Relaxed point defects in In3ScO6 (R-3)

Each is one defect in a periodic cell, named by the atoms that it adds and removes. Nearby atoms may have rearranged, and its site needn't be the most stable one. Unless it was free, the lattice is the bulk crystal's, which may come from another functional.

One interstitial H atom (HIn24O48Sc8, charge +1), relaxed in r2SCAN:
81
Lattice="0 0 -10.7254 -9.1054 5.257 -3.5751 9.1054 5.257 -3.5751" pbc="T T T"
O 0.631 9.035 -16.523
In -1.408 8.721 -15.642
O 2.742 8.076 -15.004
O -5.32 4.296 -13.576
O 3.809 4.301 -13.574
O -1.071 9.031 -13.557
O 0.634 3.776 -12.985
O -1.611 5.449 -13.012
O 7.515 5.456 -12.959
In -3.728 5.778 -12.952
O 0.966 6.54 -12.963
In 5.392 5.775 -12.938
In 2.321 8.201 -12.941
Sc -4.557 2.646 -12.487
Sc 4.55 2.637 -12.516
Sc 0.025 10.45 -12.437
In -1.407 3.495 -12.093
In -6.862 4.939 -12.062
In 2.248 4.925 -12.066
In -0.839 7.334 -12.069
O -5.522 6.604 -12.032
O 3.588 6.596 -12.035
O -2.946 7.669 -12.029
O 2.742 2.813 -11.448
O -3.491 4.133 -11.44
O 5.625 4.114 -11.425
O 0.77 8.839 -11.428
Sc -4.539 7.881 -10.702
H 7.376 6.151 -10.478
O -1.046 3.839 -10.043
O -7.305 5.093 -9.988
O 1.822 5.064 -9.978
O -0.736 6.913 -9.996
O 0.994 1.295 -9.433
In 2.336 2.955 -9.374
In -3.147 4.431 -9.376
O -3.918 6.413 -9.373
O 5.224 6.394 -9.416
O 2.97 8.075 -9.391
In 0.853 8.388 -9.356
In 5.939 4.368 -9.333
Sc 0.01 5.276 -8.917
In -0.812 2.174 -8.681
O -2.93 2.45 -8.497
O -5.183 4.114 -8.478
O 3.924 4.115 -8.452
In -5.957 6.108 -8.511
In 3.166 6.113 -8.497
In -2.3 7.563 -8.492
O -0.956 9.22 -8.478
O -1.808 5.434 -7.866
O 7.304 5.471 -7.856
O 1.074 6.732 -7.851
O 0.712 3.535 -7.829
Sc -4.54 2.639 -7.155
Sc 0.015 10.49 -7.154
O -0.999 1.46 -6.595
O -5.652 6.423 -6.446
O 3.512 6.419 -6.427
O -2.738 7.712 -6.425
O 2.988 2.842 -5.788
In 0.928 3.238 -5.766
O -3.584 3.921 -5.797
O 5.543 3.931 -5.821
In -2.248 5.588 -5.801
In 6.873 5.595 -5.772
In 1.426 7.057 -5.789
O -0.934 3.904 -4.963
In -2.36 2.328 -4.852
In -5.401 4.752 -4.925
In 3.755 4.766 -4.915
O -7.513 5.061 -4.933
O 1.633 5.1 -4.877
O -0.631 6.724 -4.912
O 0.996 1.534 -4.36
O -3.811 6.231 -4.299
O 5.322 6.243 -4.278
Sc 0.002 5.262 -3.58
O -2.74 2.468 -2.816
In 1.396 1.789 -2.233
O -0.628 1.497 -1.3

One interstitial H atom (HIn24O48Sc8, charge -1), relaxed in r2SCAN:
81
Lattice="0 0 -10.7254 -9.1054 5.257 -3.5751 9.1054 5.257 -3.5751" pbc="T T T"
O 0.664 8.997 -16.752
In -1.301 8.854 -15.627
O 2.675 8.079 -15.02
Sc -0.003 5.298 -14.275
O -5.35 4.315 -13.571
O 3.811 4.297 -13.588
O -1.136 8.917 -13.495
O 7.458 5.445 -13.175
O 0.637 3.785 -12.97
O -1.62 5.441 -12.954
In 5.386 5.792 -12.976
In -3.756 5.767 -12.913
O 0.983 6.539 -12.935
In 2.328 8.22 -12.916
Sc -4.606 2.661 -12.503
Sc 4.606 2.66 -12.501
In -1.42 3.466 -12.075
In 2.257 4.928 -12.083
In -7.015 4.961 -12.053
O -5.584 6.587 -12.022
O 3.595 6.6 -12.048
In -0.858 7.345 -12.046
O -3 7.649 -12.006
O 2.78 2.832 -11.47
O 0.742 8.861 -11.474
O -3.506 4.1 -11.415
O 5.659 4.16 -11.444
H 9.105 5.255 -11.301
Sc -4.585 7.864 -10.7
O -1.061 3.728 -9.996
O 1.814 5.067 -10.013
O -0.747 6.864 -10.001
O -7.155 5.073 -9.923
O 0.983 1.337 -9.599
In 2.321 2.957 -9.401
O -3.901 6.393 -9.377
O 5.171 6.396 -9.362
O 2.958 8.073 -9.397
In 0.846 8.386 -9.413
In -3.116 4.381 -9.339
In 5.955 4.39 -9.341
Sc -0.001 5.199 -8.926
O -0.966 9.217 -8.579
In -0.789 1.963 -8.478
O 3.918 4.102 -8.473
In -5.931 6.1 -8.471
In 3.139 6.098 -8.509
In -2.292 7.554 -8.498
O -2.912 2.389 -8.448
O -5.125 4.094 -8.433
O 0.772 3.536 -7.868
O 7.301 5.445 -7.9
O 1.062 6.693 -7.896
O -1.797 5.43 -7.839
Sc -4.517 2.613 -7.125
O -5.57 6.439 -6.426
O 3.48 6.412 -6.439
O -2.695 7.735 -6.419
O -0.815 1.784 -6.348
O 2.951 2.84 -5.786
In 0.823 3.165 -5.765
O -3.585 3.942 -5.802
O 5.51 3.918 -5.82
In -2.234 5.628 -5.762
In 6.837 5.591 -5.839
In 1.398 7.028 -5.827
Sc 0.001 0.001 -5.532
O -7.498 5.071 -5.004
In -2.316 2.33 -4.895
O -0.981 4.031 -4.857
In 3.71 4.749 -4.933
In -5.395 4.756 -4.924
O 1.593 5.073 -4.897
O -0.61 6.801 -4.873
O 1.062 1.469 -4.324
O -3.804 6.245 -4.264
O 5.265 6.25 -4.32
O -2.79 2.474 -2.851
In 1.422 1.8 -2.264
O -0.641 1.488 -1.43
Sc 0 0.002 -0.114
